Relaxed structures from a DFT study of an O vacancy near the interface of orthorhombic Hf0.5Zr0.5O2(100) on amorphous SiO2

They can include metastable forms and reference structures, such as a clean host or a free molecule. Learned potentials proposed many of the starting structures, and made any amorphous part.

A periodic cell (Hf50O347Si74Zr50), relaxed in HSE06:
521
Lattice="11.3553 11.343 0 -11.2586 11.343 0 0 0 25.8547" pbc="T T T"
O -1.614 7.974 0.007
O -0.109 10.248 0.026
O -1.564 19.314 0.003
O -0.05 21.587 0.043
O -4.554 12.4 0.071
O -1.991 13.114 0.062
O 2.894 5.995 0.157
O 4.968 7.642 0.247
O 6.802 12.402 0.185
O 2.927 17.327 0.164
O 0.361 6.783 0.311
O -6.355 7.637 0.252
O -4.044 8.847 0.274
O 7.281 8.847 0.268
O 9.37 13.234 0.303
O 0.395 18.11 0.308
O -8.853 10.914 0.386
O 2.449 10.908 0.372
O -6.346 15.482 0.387
O 4.953 15.469 0.407
Zr -2.161 15.447 0.903
Hf 1.133 16.3 0.944
Zr -2.183 4.121 0.965
Hf 1.105 4.981 0.974
Zr -8.849 13.168 0.971
Zr 2.454 13.161 0.966
Hf -7.748 9.287 1.07
Hf 3.564 9.284 1.053
Zr -0.014 8.595 1.193
Zr -4.487 10.725 1.239
Zr 0.04 19.926 1.193
Zr 4.652 5.829 1.305
Zr 6.837 10.684 1.291
Hf -5.334 14.117 1.323
Zr 4.697 17.167 1.306
Hf -3.077 7.389 1.403
Hf 10.515 11.938 1.445
Hf -0.84 11.951 1.377
Hf 5.963 14.121 1.373
Hf -3.022 18.731 1.399
O -2.538 10.736 1.722
O 8.795 10.745 1.756
O -7.01 12.959 1.778
O 4.287 12.961 1.792
O -0.369 15.005 1.795
O -0.39 3.712 1.857
O -4.714 6.192 1.869
O 1.858 8.458 1.879
O -4.662 17.548 1.865
O 1.905 19.789 1.891
O -5.969 10.089 2.396
O 5.315 10.085 2.408
O 0.951 12.43 2.432
O -3.575 14.671 2.396
O 2.049 14.748 2.443
O 7.738 14.665 2.442
O 0.93 1.085 2.465
O 2.017 3.395 2.457
O -2.419 5.608 2.594
O 3.186 5.58 2.645
O -1.393 7.926 2.555
O -2.365 16.943 2.567
O -1.349 19.268 2.555
O -7.157 7.924 2.673
O 4.149 7.914 2.664
O -0.3 10.241 2.665
O -4.775 12.374 2.704
O 3.257 16.926 2.667
O -0.225 21.564 2.689
O 6.52 12.362 2.755
O 0.703 6.15 2.934
O 0.749 17.47 2.922
O -3.806 8.649 2.986
O 7.49 8.69 2.957
O -8.286 10.744 3.028
O 3.005 10.759 3.021
O -1.497 12.972 3.047
O -5.969 15.4 2.976
O 5.34 15.39 3.002
O -1.512 1.626 3.11
Zr 0.253 2.847 3.627
Zr 2.417 7.327 3.616
Zr 4.633 11.849 3.616
Zr -6.659 11.853 3.605
Zr 0.291 14.182 3.592
Zr -4.199 16.459 3.636
Zr 2.469 18.662 3.62
Zr -4.249 5.117 3.657
Zr -2.049 9.69 3.711
Zr 9.268 9.692 3.723
Hf 3.432 4.076 4.012
Hf -1.003 6.303 4.021
Hf -5.65 8.59 3.962
Hf 5.651 8.59 3.962
Hf -10.047 10.877 3.985
Hf 1.238 10.885 3.962
Hf -3.314 13.156 4.003
Hf 7.998 13.155 4.028
Hf 3.473 15.42 4.026
Hf -0.954 17.635 4.008
O -0.954 4.25 4.53
O -5.471 6.535 4.477
O 5.838 6.536 4.466
O 1.252 8.801 4.492
O -3.207 11.106 4.512
O 8.112 11.103 4.532
O -7.74 13.332 4.461
O 3.563 13.337 4.467
O -0.916 15.58 4.503
O 1.311 20.136 4.505
O 0.517 1.28 5.029
O -6.237 10.346 5.019
O 5.068 10.346 5.026
O 0.552 12.628 5.004
O -3.956 14.902 5.037
O -1.682 19.435 5.049
O 2.761 5.816 5.111
O -1.73 8.097 5.052
O 7.351 14.906 5.064
O 2.803 17.159 5.123
O 1.69 3.549 5.236
O -2.827 5.827 5.226
O 1.73 14.89 5.234
O -2.779 17.166 5.212
O -7.349 8.078 5.27
O 3.954 8.082 5.264
O -0.591 10.381 5.261
O -5.062 12.639 5.321
O -0.534 21.719 5.273
O 6.254 12.638 5.353
O 0.199 6.543 5.71
O -4.335 8.831 5.671
O 6.974 8.827 5.661
O -8.824 11.093 5.711
O 2.473 11.097 5.7
O -2.079 13.371 5.729
O -6.561 15.612 5.701
O 4.74 15.611 5.711
O 0.239 17.874 5.704
O 9.232 13.378 5.753
Zr -2.197 4.086 6.304
Zr 4.575 6.347 6.278
Zr 0.076 8.637 6.264
Zr -4.452 10.891 6.279
Zr 6.857 10.887 6.289
Zr -8.948 13.142 6.283
Zr 2.355 13.14 6.277
Zr -2.151 15.424 6.287
Zr 4.624 17.689 6.286
Zr 0.127 19.971 6.269
Hf -3.184 7.432 6.592
Hf -7.654 9.681 6.61
Hf 3.647 9.688 6.608
Hf -0.897 11.979 6.601
Hf 10.417 11.979 6.611
Hf -3.134 18.773 6.586
Hf 1.366 5.14 6.656
Hf -5.401 14.226 6.654
Hf 5.906 14.227 6.669
Hf 1.411 16.479 6.657
O -4.881 6.253 7.116
O 1.919 8.581 7.129
O -4.832 17.596 7.106
O 1.97 19.92 7.134
O -0.361 4 7.175
O -2.632 10.851 7.171
O 8.677 10.857 7.181
O -7.123 13.105 7.185
O 4.174 13.108 7.192
O -0.321 15.339 7.166
O 0.827 1.144 7.591
O -1.412 7.969 7.637
O -5.901 10.248 7.644
O 5.401 10.251 7.649
O 0.867 12.49 7.582
O -1.367 19.31 7.636
O 3.145 5.675 7.683
O -3.635 14.79 7.703
O 7.673 14.791 7.722
O 3.191 17.015 7.689
O -2.534 5.704 7.847
O -0.275 10.231 7.823
O -2.486 17.044 7.839
O -0.225 21.571 7.827
O 1.986 3.408 7.942
O -7.039 7.994 7.872
O 4.267 7.998 7.866
O -4.739 12.517 7.973
O 6.562 12.521 7.993
O 2.025 14.753 7.951
O 0.759 6.288 8.336
O -3.784 8.586 8.322
O 7.521 8.592 8.312
O 0.803 17.631 8.332
O -1.532 1.779 8.419
O -8.236 10.841 8.364
O 3.065 10.842 8.363
O -1.49 13.12 8.407
O -6.013 15.321 8.41
O 5.291 15.321 8.422
Zr -4.367 5.234 8.917
Zr 2.499 7.448 8.876
Zr -2.083 9.75 8.881
Zr 9.223 9.752 8.883
Zr 0.219 14.235 8.947
Zr -4.32 16.577 8.905
Zr 2.548 18.783 8.88
Zr 0.178 2.897 8.951
Zr -6.516 11.995 8.955
Zr 4.784 11.999 8.964
Hf -10.083 10.836 9.145
Hf 1.22 10.837 9.147
Hf -1.094 6.436 9.181
Hf -1.049 17.775 9.178
Hf 3.427 4.051 9.349
Hf -5.6 8.717 9.286
Hf 5.705 8.724 9.283
Hf -3.328 13.284 9.346
Hf 7.98 13.287 9.356
Hf 3.471 15.39 9.358
O -5.6 6.627 9.687
O 5.711 6.631 9.678
O 1.217 8.788 9.657
O 1.268 20.128 9.655
O -0.981 4.376 9.831
O -0.931 15.715 9.834
O -3.001 11.296 9.967
O 8.311 11.3 9.974
O -7.714 13.327 9.992
O 3.585 13.325 10.004
O 0.649 1.232 10.1
O 0.689 12.576 10.099
O 2.737 5.845 10.248
O -1.701 8.176 10.232
O -6.134 10.484 10.235
O 5.172 10.489 10.241
O -1.651 19.515 10.225
O 2.777 17.182 10.254
O -2.886 5.991 10.404
O -0.589 10.396 10.363
O -3.95 15.067 10.403
O 7.358 15.07 10.416
O -2.84 17.332 10.398
O -0.538 21.739 10.361
O -7.412 8.215 10.547
O 3.897 8.221 10.543
O 1.619 3.559 10.637
O -5.059 12.816 10.626
O 6.251 12.82 10.642
O 1.661 14.895 10.657
O -4.282 8.979 10.939
O 7.031 8.985 10.932
O 0.014 6.578 11.012
O -6.588 15.672 11.043
O 4.716 15.671 11.049
O 0.058 17.913 11.012
O -2.136 2.238 11.14
O -9.026 10.867 11.117
O 2.271 10.869 11.121
O -2.096 13.575 11.133
Zr 4.46 6.428 11.439
Zr 4.5 17.764 11.447
Zr 0.176 20.026 11.443
Zr -2.258 4.3 11.496
Zr 0.124 8.688 11.451
Zr -9.076 12.911 11.515
Zr 2.213 12.913 11.528
Zr -2.217 15.64 11.495
Zr -4.571 10.986 11.675
Zr 6.737 10.99 11.686
Hf -1.281 11.772 11.665
Hf 10.033 11.776 11.662
Hf -3.073 7.581 11.836
Hf -3.023 18.926 11.827
Hf 1.234 5.287 11.852
Hf 1.262 16.615 11.867
O 6.386 6.413 12.146
Hf -5.351 14.413 12.109
Hf 5.952 14.417 12.12
O -4.924 6.406 12.152
O 1.815 8.269 12.29
Hf -7.955 9.519 12.309
Hf 3.35 9.525 12.315
O 1.863 19.61 12.289
O -0.433 4.014 12.516
O -0.416 15.343 12.549
O 0.277 1.508 12.596
O -2.86 11.147 12.591
O 8.452 11.158 12.592
O 0.306 12.843 12.606
O 3.007 5.846 12.825
O 3.039 17.176 12.829
O -1.422 8.211 12.892
O -0.355 10.352 12.948
O -1.371 19.558 12.878
O -0.298 21.701 12.938
O -2.527 5.829 12.993
O -7.794 12.366 12.979
O 3.5 12.362 12.985
O -2.48 17.178 12.989
O -6.145 10.421 13.074
O 5.159 10.429 13.085
O -5.181 12.635 13.13
O 6.119 12.642 13.141
O -6.693 7.762 13.177
O 4.62 7.774 13.171
O -3.806 15.187 13.225
O 7.498 15.184 13.239
O 1.899 3.288 13.299
O 1.893 14.624 13.339
Si 0.285 2.889 13.412
O -4.021 8.315 13.525
O 7.29 8.324 13.516
Si 0.281 14.208 13.454
Si -5.201 7.267 13.565
Si 6.11 7.276 13.56
O -6.72 14.792 13.572
O 4.552 14.784 13.568
O 0.808 5.87 13.773
Si -6.469 11.873 13.783
Si 4.829 11.882 13.791
O 0.841 17.217 13.78
Si -0.981 9.306 14.033
Si -0.927 20.653 14.016
Si -3.446 16.532 14.144
Si -3.493 5.188 14.152
O -8.596 9.885 14.171
O 2.706 9.884 14.178
Si 2.282 6.151 14.319
Si 2.318 17.491 14.322
Si 3.179 3.532 14.398
Si 3.198 14.873 14.404
O -4.82 6.054 14.612
O -4.77 17.404 14.604
O 0.303 8.756 14.828
O 0.353 20.1 14.814
O -0.287 2.686 14.858
O -0.363 13.955 14.874
O 9.206 9.626 15.134
O 2.908 4.92 15.17
O 2.527 7.469 15.194
Si 1.873 8.958 15.186
O -2.102 9.628 15.158
O 2.939 16.262 15.178
O 2.575 18.812 15.189
Si 1.923 20.3 15.174
O -6.482 12.02 15.41
O 4.817 12.045 15.418
O -2.62 5.026 15.499
O -8.337 13.739 15.524
O 2.932 13.73 15.518
O -2.581 16.356 15.495
O 0.388 11.647 15.993
O -10.906 11.661 15.99
Si -0.25 1.793 16.2
Si -0.243 13.103 16.25
Si -7.095 13.183 16.393
Si 4.177 13.201 16.393
O -1.735 18.719 16.441
O -1.821 7.389 16.476
O 9.559 12.958 16.623
O -6.093 14.466 16.556
O 5.138 14.515 16.57
Si -2.031 20.306 16.628
Si -1.911 5.802 16.745
Si -2.087 8.982 16.663
O 1.796 9.582 16.701
Si -1.845 17.137 16.725
O 1.839 20.919 16.688
O -1.727 12.855 16.848
O -0.435 16.401 17.029
O -0.51 5.053 17.071
Si 0.606 21.858 17.149
Si 0.554 10.512 17.162
O 0.552 2.672 17.291
O 0.609 14.028 17.265
O 7.812 9.149 17.443
O -0.828 9.683 17.414
O 7.564 14.45 17.385
O -0.793 21.043 17.392
O -3.472 9.237 17.517
O -3.688 14.405 17.478
Si -5.168 14.927 17.801
Si 6.099 14.954 17.796
O -7.514 12.736 17.905
O 3.751 12.754 17.898
Si 8.773 13.543 17.9
Si -0.197 3.845 18.12
O -2.685 5.604 18.132
Si -2.483 13.556 18.097
Si -0.095 15.223 18.1
O -2.597 16.938 18.124
O -5.125 16.512 18.164
O 6.145 16.531 18.198
O -10.429 11.345 18.504
O 0.827 11.373 18.511
O -1.533 3.126 18.727
O 8.18 12.304 18.731
O -1.404 14.544 18.795
Si 7.128 8.913 18.921
Si -3.966 5.859 19.041
Si -4.174 8.989 18.988
Si -3.888 17.155 19.033
O -3.088 12.483 19.13
O -5.699 14.136 19.095
O 5.617 14.107 19.082
O 5.518 9.056 19.218
O 0.726 4.344 19.32
O -3.957 7.434 19.338
O 7.362 7.382 19.338
O -5.79 9.125 19.262
O 0.861 15.749 19.261
Si -6.969 13.195 19.384
Si 4.318 13.197 19.37
O 1.371 6.889 19.696
O 1.454 18.283 19.703
O 7.855 9.959 19.915
O 0.672 9.364 20.008
O -3.491 10.03 20.032
Si 0.381 10.931 20
Si 8.551 11.407 20.015
Si 0.414 22.298 19.986
O 10.124 11.255 20.141
O 0.653 20.722 20.062
O -6.469 11.916 20.212
O 4.767 11.877 20.16
O -1.163 11.167 20.271
Si -2.726 11.429 20.3
Si 1.239 5.425 20.372
O -7.951 13.988 20.42
O 3.362 14.002 20.42
O -3.773 16.378 20.44
Si 1.303 16.814 20.359
O -3.826 5.104 20.454
O 3.157 8.706 20.478
O -8.173 8.8 20.489
Si 1.617 8.222 20.579
Si 4.761 8.786 20.649
Si 1.657 19.613 20.601
Si -6.567 8.845 20.678
O 2.708 5.083 20.919
O 2.743 16.448 20.956
O 1.163 11.75 21.129
O -10.187 11.76 21.146
O 8.08 12.206 21.309
O -6.116 15.601 21.322
O 5.169 15.666 21.263
O 5.269 7.435 21.384
O -6.083 7.472 21.392
Si 3.602 3.876 21.468
Si 3.649 15.236 21.464
O 0.283 16.893 21.622
O 0.251 5.513 21.657
O 5.145 9.943 21.72
Si 4.786 11.506 21.74
Si -4.604 15.909 21.743
Si 6.67 15.959 21.726
O -6.183 9.974 21.779
Si -6.503 11.546 21.794
O -3.054 12.072 21.754
O 1.061 7.952 22.081
O 1.133 19.307 22.107
O -3.891 14.57 22.305
O 7.346 14.606 22.268
O 3.376 11.737 22.435
O -7.941 11.806 22.422
O 5.836 12.427 22.549
Si 7.334 13.011 22.45
Si -9.523 11.988 22.585
Si 1.801 11.967 22.58
O -5.442 12.42 22.646
Si -3.931 13.011 22.741
Si 0.483 6.621 22.824
Si 0.526 17.972 22.817
O -4.784 5.764 22.864
Si -5.817 7.013 22.923
Si 5.527 6.989 22.921
O -4.695 17.084 22.86
O 3.342 3.665 23.057
O 3.428 14.999 23.055
O 1.387 2.111 23.178
O 1.472 13.442 23.158
O 4.147 6.649 23.672
O -0.875 6.744 23.685
O -10.037 10.904 23.686
O 1.253 10.896 23.674
O 4.163 18.013 23.678
O -0.837 18.097 23.67
O 1.659 6.231 23.841
O -5.106 8.2 23.782
O 6.219 8.19 23.779
O 8.161 12.743 23.816
O 1.684 17.558 23.848
Si 2.489 2.84 24.16
Si 2.563 14.172 24.151
Si 2.871 6.931 24.665
Si 2.89 18.273 24.678
O -7.961 13.075 24.993
O 3.36 13.066 24.994
Si -3.402 13.24 25.087
O 2.712 8.46 25.156
O 2.725 19.798 25.179
Si -1.097 6.434 25.279
Si -5.421 8.661 25.277
Si 5.903 8.667 25.271
Si -10.154 11.084 25.271
Si 1.147 11.083 25.26
Si 7.991 13.246 25.313
Si -1.057 17.778 25.262
O 1.861 3.57 25.52
O 1.913 14.903 25.498
O -0.576 16.132 25.512
O -0.609 4.796 25.552
O -6.101 10.085 25.635
O 5.23 10.092 25.644
O -3.816 14.735 25.622
O 7.499 14.744 25.667
O 0.593 1.202 25.795
O -2.648 5.888 25.831
O 0.644 12.549 25.77
O -2.609 17.232 25.812
